Relaxed crystal structures

CoSbS3 (Pnma), relaxed in r2SCAN+rVV10:
{"group": "Pnma", "cell": {"a": 8.396, "b": 3.529, "c": 12.42}, "sites": [["Co", "4c", 0.1584, 0.25, 0.0464], ["Sb", "4c", 0.0122, 0.25, 0.6666], ["S", "4c", -0.0014, 0.25, 0.9022], ["S", "4c", 0.1809, 0.25, 0.4919], ["S", "4c", 0.2841, 0.25, 0.2079]]}

BiCoS3 (Pnma), relaxed in r2SCAN+rVV10:
{"group": "Pnma", "cell": {"a": 8.272, "b": 3.58, "c": 12.626}, "sites": [["Co", "4c", 0.1599, 0.25, 0.0449], ["Bi", "4c", -0.0111, 0.25, 0.6692], ["S", "4c", -0.003, 0.25, 0.9038], ["S", "4c", 0.1791, 0.25, 0.4916], ["S", "4c", 0.2831, 0.25, 0.2047]]}

CoAsS3 (Pnma), relaxed in r2SCAN+rVV10:
{"group": "Pnma", "cell": {"a": 8.432, "b": 3.408, "c": 12.07}, "sites": [["Co", "4c", 0.1584, 0.25, 0.0468], ["As", "4c", 0.0347, 0.25, 0.662], ["S", "4c", -0.0006, 0.25, 0.8989], ["S", "4c", 0.1769, 0.25, 0.4923], ["S", "4c", 0.289, 0.25, 0.2098]]}

HgTeS3 (Pnma), relaxed in r2SCAN+rVV10:
{"group": "Pnma", "cell": {"a": 9.202, "b": 3.867, "c": 13.446}, "sites": [["Te", "4c", 0.1398, 0.25, 0.0914], ["Hg", "4c", -0.0309, 0.25, 0.6706], ["S", "4c", 0.0524, 0.25, 0.8819], ["S", "4c", 0.159, 0.25, 0.5469], ["S", "4c", 0.1962, 0.25, 0.2722]]}
